Relaxed structures: P-3m1 Ta2C(0001) on P2/c YTaO4(001)

10 cells of Ta2C(0001) on 3 of YTaO4(001), with [1-100] along [010]; the film is strained by +1.1% and −1.2% in the plane and +0.2% along its normal. The learned potential PET-MAD placed the film on the substrate, for up to three pairs of terminations. DFT then relaxed up to 6 Å on each side of the interface, with the rest of the substrate held and the rest of the film rigid, and the same atoms of each slab alone.

The interface (30 C, 84 O, 81 Ta and 21 Y atoms), relaxed in r2SCAN+rVV10:
216
Lattice="0 5.4317 0 -15.3247 0 0 0 0 46.08" pbc="T T F"
O -15.123 2.719 7.086
O -10.015 2.719 7.086
O -4.907 2.719 7.086
O -12.018 0.319 7.257
O -6.91 0.319 7.257
O -1.802 0.319 7.257
Ta -10.916 1.507 8.134
Ta -5.808 1.507 8.134
Ta -0.699 1.507 8.134
Y -13.495 4.14 8.176
Y -8.387 4.14 8.176
Y -3.278 4.14 8.176
O -14.704 0.375 8.885
O -9.596 0.375 8.885
O -4.487 0.375 8.885
O -12.231 2.471 9.225
O -7.123 2.471 9.225
O -2.015 2.471 9.225
O -14.879 2.992 9.696
O -9.77 2.992 9.696
O -4.662 2.992 9.696
O -12.284 5.033 9.95
O -7.175 5.033 9.95
O -2.067 5.033 9.95
Y -13.68 1.291 10.776
Y -8.571 1.291 10.776
Y -3.463 1.291 10.776
Ta -11.111 3.819 10.787
Ta -6.002 3.819 10.787
Ta -0.894 3.819 10.787
O -15.076 5.043 11.594
O -9.968 5.043 11.594
O -4.86 5.043 11.594
O -12.457 3.033 12.001
O -7.348 3.033 12.001
O -2.24 3.033 12.001
O -15.19 2.419 12.212
O -10.082 2.419 12.212
O -4.973 2.419 12.212
O -12.599 0.444 12.629
O -7.491 0.444 12.629
O -2.383 0.444 12.629
Ta -11.417 1.658 13.421
Ta -6.309 1.658 13.421
Ta -1.201 1.658 13.421
Y -13.971 4.16 13.421
Y -8.863 4.16 13.421
Y -3.755 4.16 13.421
O -10.236 0.444 14.214
O -5.127 0.444 14.214
O -0.019 0.444 14.214
O -12.748 2.378 14.696
O -7.64 2.378 14.696
O -2.532 2.378 14.696
O -10.387 3.053 14.776
O -5.279 3.053 14.776
O -0.17 3.053 14.776
O -12.9 4.988 15.258
O -7.791 4.988 15.258
O -2.683 4.988 15.258
Y -14.272 1.271 16.051
Y -9.164 1.271 16.051
Y -4.056 1.271 16.051
Ta -11.718 3.774 16.051
Ta -6.61 3.774 16.051
Ta -1.502 3.774 16.051
O -10.536 4.988 16.843
O -5.428 4.988 16.843
O -0.32 4.988 16.843
O -13.049 3.053 17.325
O -7.941 3.053 17.325
O -2.833 3.053 17.325
O -10.687 2.378 17.405
O -5.579 2.378 17.405
O -0.471 2.378 17.405
O -13.2 0.444 17.887
O -8.092 0.444 17.887
O -2.984 0.444 17.887
Ta -12.019 1.658 18.68
Ta -6.91 1.658 18.68
Ta -1.802 1.658 18.68
Y -14.573 4.16 18.68
Y -9.465 4.16 18.68
Y -4.356 4.16 18.68
O -10.837 0.444 19.472
O -5.729 0.444 19.472
O -0.621 0.444 19.472
O -13.357 2.389 19.919
O -3.136 2.388 19.935
O -8.252 2.365 19.95
O -5.888 3.027 20.049
O -10.978 3.037 20.058
O -0.781 3.088 20.072
O -8.43 4.959 20.542
O -3.299 4.987 20.518
O -13.531 4.965 20.562
Y -14.828 1.281 21.282
Y -4.718 1.281 21.308
Ta -7.26 3.728 21.325
Ta -12.283 3.765 21.317
Ta -2.155 3.762 21.314
Y -9.756 1.27 21.376
O -6.048 4.969 22.016
O -11.175 5.046 22.059
O -1.155 5.152 22.277
O -3.408 2.915 22.507
O -13.662 2.971 22.494
O -8.545 2.965 22.593
O -6.17 2.399 22.737
O -1.001 2.426 22.654
O -11.28 2.496 22.79
O -3.612 0.342 23.119
O -8.729 0.395 23.2
O -14.022 0.504 23.259
Ta -2.115 1.198 23.702
Y -15.06 4.046 23.84
Y -4.984 4.07 23.778
Y -10.028 4.179 23.876
Ta -12.7 1.677 23.975
Ta -7.489 1.583 24.069
O -6.036 0.43 24.493
O -11.495 0.357 24.578
O -1.381 5.33 24.997
O -2.859 2.207 25.209
O -9.152 2.191 25.263
O -0.09 2.207 25.264
Ta -5.98 0.365 26.537
Ta -13.629 3.007 26.502
Ta -12.066 0.307 26.594
Ta -15.187 0.404 26.586
Ta -2.893 0.358 26.649
Ta -7.516 3.079 26.589
Ta -9.034 0.405 26.689
Ta -10.493 3.045 26.744
Ta -1.375 3.036 26.683
Ta -4.355 3.067 26.722
C -5.956 2.174 27.847
C -13.623 4.879 27.824
C -12.085 2.136 27.866
C -15.154 2.16 27.909
C -10.551 4.867 27.921
C -7.48 4.92 27.864
C -4.421 4.882 27.901
C -1.351 4.882 27.878
C -2.873 2.143 27.954
C -8.997 2.172 27.973
Ta -13.61 1.248 29.109
Ta -7.464 1.262 29.136
Ta -4.445 1.253 29.14
Ta -15.127 3.976 29.117
Ta -12.105 3.958 29.108
Ta -5.964 3.985 29.117
Ta -10.566 1.234 29.164
Ta -1.355 1.24 29.155
Ta -9.007 3.988 29.156
Ta -2.891 3.977 29.176
Ta -15.153 0.322 31.572
Ta -12.088 0.322 31.572
Ta -9.023 0.322 31.572
Ta -5.958 0.322 31.572
Ta -2.893 0.322 31.572
Ta -13.62 3.038 31.572
Ta -10.556 3.038 31.572
Ta -7.491 3.038 31.572
Ta -4.426 3.038 31.572
Ta -1.361 3.038 31.572
C -15.153 2.132 32.827
C -12.088 2.132 32.827
C -9.023 2.132 32.827
C -5.958 2.132 32.827
C -2.893 2.132 32.827
C -13.62 4.848 32.827
C -10.556 4.848 32.827
C -7.491 4.848 32.827
C -4.426 4.848 32.827
C -1.361 4.848 32.827
Ta -13.62 1.227 34.082
Ta -10.556 1.227 34.082
Ta -7.491 1.227 34.082
Ta -4.426 1.227 34.082
Ta -1.361 1.227 34.082
Ta -15.153 3.943 34.082
Ta -12.088 3.943 34.082
Ta -9.023 3.943 34.082
Ta -5.958 3.943 34.082
Ta -2.893 3.943 34.082
Ta -15.149 0.303 36.497
Ta -12.084 0.303 36.497
Ta -9.019 0.303 36.497
Ta -5.954 0.303 36.497
Ta -2.889 0.303 36.497
Ta -13.616 3.019 36.497
Ta -10.551 3.019 36.497
Ta -7.486 3.019 36.497
Ta -4.421 3.019 36.497
Ta -1.357 3.019 36.497
C -15.149 2.111 37.745
C -12.084 2.111 37.745
C -9.019 2.111 37.745
C -5.954 2.111 37.745
C -2.889 2.111 37.745
C -13.617 4.827 37.745
C -10.552 4.827 37.745
C -7.487 4.827 37.745
C -4.422 4.827 37.745
C -1.357 4.827 37.745
Ta -13.62 1.208 39.013
Ta -10.555 1.208 39.013
Ta -7.49 1.208 39.013
Ta -4.425 1.208 39.013
Ta -1.36 1.208 39.013
Ta -15.152 3.924 39.013
Ta -12.087 3.924 39.013
Ta -9.022 3.924 39.013
Ta -5.957 3.924 39.013
Ta -2.893 3.924 39.013

The strained slab of P-3m1 Ta2C(0001) alone (30 C and 60 Ta atoms), relaxed in r2SCAN+rVV10:
90
Lattice="0 5.4317 0 -15.3247 0 0 0 0 25.6" pbc="T T F"
Ta -15.214 0.344 6.627
Ta -12.149 0.344 6.627
Ta -9.084 0.344 6.627
Ta -6.019 0.344 6.627
Ta -2.955 0.343 6.627
Ta -13.682 3.059 6.627
Ta -10.617 3.059 6.627
Ta -7.552 3.059 6.627
Ta -4.487 3.059 6.627
Ta -1.422 3.059 6.627
C -15.214 2.149 7.848
C -12.149 2.149 7.848
C -9.084 2.149 7.848
C -6.019 2.149 7.848
C -2.954 2.149 7.848
C -13.682 4.865 7.848
C -10.617 4.865 7.848
C -7.552 4.865 7.848
C -4.487 4.865 7.848
C -1.422 4.865 7.848
Ta -13.682 1.236 9.092
Ta -10.617 1.236 9.092
Ta -7.552 1.236 9.092
Ta -4.487 1.236 9.092
Ta -1.422 1.236 9.092
Ta -15.214 3.952 9.092
Ta -12.149 3.952 9.092
Ta -9.084 3.952 9.092
Ta -6.019 3.952 9.092
Ta -2.954 3.952 9.092
Ta -15.214 0.311 11.546
Ta -12.149 0.311 11.546
Ta -9.084 0.311 11.546
Ta -6.019 0.311 11.546
Ta -2.954 0.311 11.546
Ta -13.681 3.027 11.546
Ta -10.617 3.027 11.546
Ta -7.552 3.027 11.546
Ta -4.487 3.027 11.546
Ta -1.422 3.027 11.546
C -15.214 2.122 12.8
C -12.149 2.122 12.8
C -9.084 2.122 12.8
C -6.019 2.122 12.8
C -2.954 2.122 12.8
C -13.681 4.838 12.8
C -10.617 4.838 12.8
C -7.552 4.838 12.8
C -4.487 4.838 12.8
C -1.422 4.838 12.8
Ta -13.681 1.216 14.055
Ta -10.617 1.216 14.055
Ta -7.552 1.216 14.055
Ta -4.487 1.216 14.055
Ta -1.422 1.216 14.055
Ta -15.214 3.932 14.055
Ta -12.149 3.932 14.055
Ta -9.084 3.932 14.055
Ta -6.019 3.932 14.055
Ta -2.954 3.932 14.055
Ta -15.21 0.293 16.47
Ta -12.145 0.293 16.47
Ta -9.08 0.293 16.47
Ta -6.015 0.293 16.47
Ta -2.95 0.293 16.47
Ta -13.677 3.009 16.47
Ta -10.612 3.009 16.47
Ta -7.547 3.009 16.47
Ta -4.482 3.009 16.47
Ta -1.417 3.009 16.47
C -15.21 2.101 17.718
C -12.145 2.101 17.718
C -9.08 2.101 17.718
C -6.015 2.101 17.718
C -2.95 2.101 17.718
C -13.677 4.817 17.718
C -10.612 4.817 17.718
C -7.548 4.817 17.718
C -4.483 4.817 17.718
C -1.418 4.817 17.718
Ta -13.681 1.197 18.987
Ta -10.616 1.197 18.987
Ta -7.551 1.197 18.987
Ta -4.486 1.197 18.987
Ta -1.421 1.197 18.987
Ta -15.213 3.913 18.987
Ta -12.148 3.913 18.987
Ta -9.083 3.913 18.987
Ta -6.018 3.913 18.987
Ta -2.953 3.913 18.987
